Relaxed surfaces of Si3N4 (P63/m)

Miller indices refer to the conventional cell with roughly a = 7.6 Å, c = 2.9 Å. A slab's termination, or an adsorbate's site, needn't be the most stable one. Unless it was free, the lattice is the bulk crystal's, which may come from another functional.

A (10-10) slab (16 N and 12 Si atoms), relaxed in r2SCAN:
28
Lattice="2.9057 0 0 0 7.6056 0 0 0 25.6557" pbc="T T F"
N 0.726 6.239 7.189
N 0.726 3.368 7.353
Si 2.179 6.92 7.685
N 2.179 0.958 7.927
Si 0.726 1.954 8.156
Si 0.726 4.742 8.178
N 2.179 5.294 9.145
N 0.726 2.284 9.88
Si 2.179 2.373 10.781
Si 2.179 5.416 10.932
N 0.726 6.258 11.392
N 2.179 3.862 11.68
N 2.179 0.998 11.832
Si 0.726 0.166 12.255
Si 2.179 3.637 13.4
N 0.726 2.805 13.824
N 0.726 7.546 13.975
N 2.179 5.151 14.264
Si 0.726 5.992 14.724
Si 0.726 1.43 14.875
N 2.179 1.519 15.775
N 0.726 6.115 16.511
Si 2.179 1.849 17.5
Si 2.179 6.667 17.477
N 0.726 2.845 17.729
Si 0.726 4.488 17.971
N 2.179 0.434 18.302
N 2.179 5.17 18.467

A (11-20) slab (40 N and 30 Si atoms), relaxed in r2SCAN with the first 28 atoms held:
70
Lattice="2.9057 0 0 0 13.1733 0 0 0 32.734" pbc="T T F"
Si 2.179 1.519 12.874
N 2.179 4.617 13.091
Si 0.726 12.018 13.084
N 2.179 12.967 13.056
N 2.179 8.762 13.447
Si 0.726 9.261 14.256
N 2.179 2.196 14.466
N 0.726 10.978 14.466
Si 2.179 3.912 14.675
N 0.726 4.411 15.484
Si 2.179 1.156 15.847
N 0.726 8.557 15.841
N 0.726 0.206 15.875
Si 0.726 11.654 16.057
Si 2.179 8.106 16.677
Si 0.726 5.431 16.887
N 2.179 6.381 16.859
N 2.179 11.203 16.893
N 2.179 2.176 17.25
Si 0.726 2.675 18.059
N 0.726 4.391 18.268
N 2.179 8.782 18.268
Si 2.179 10.499 18.478
N 0.726 10.997 19.287
N 0.726 1.97 19.643
N 0.726 6.793 19.678
Si 2.179 7.742 19.65
Si 0.726 5.068 19.86
N 2.179 1.473 7.094
Si 2.179 13.069 7.241
N 0.726 12.077 7.266
Si 2.179 2.871 8.024
N 0.726 3.914 7.986
N 0.726 8.897 8.279
Si 0.726 10.69 8.434
N 2.179 6.36 8.935
Si 2.179 8.144 8.981
Si 0.726 5.323 9.106
N 2.179 11.025 9.297
N 2.179 2.278 9.696
Si 0.726 2.718 10.492
N 0.726 4.476 10.638
N 2.179 8.694 10.662
Si 2.179 10.395 10.94
N 0.726 10.957 11.697
N 0.726 1.981 12.057
N 0.726 6.789 12.114
Si 2.179 7.706 12.068
Si 0.726 5.071 12.244
Si 2.179 1.515 20.49
N 2.179 12.971 20.62
N 2.179 4.605 20.677
Si 0.726 12.054 20.666
N 2.179 8.803 21.037
Si 0.726 9.365 21.794
N 2.179 2.111 22.096
N 0.726 11.066 22.072
Si 2.179 3.869 22.242
N 0.726 4.309 23.038
N 0.726 8.735 23.437
Si 2.179 1.264 23.628
N 0.726 0.226 23.799
Si 0.726 11.616 23.753
Si 2.179 9.07 24.3
N 2.179 10.863 24.455
N 2.179 2.673 24.748
Si 0.726 3.716 24.71
Si 0.726 6.691 25.493
N 2.179 7.683 25.468
N 0.726 5.113 25.64
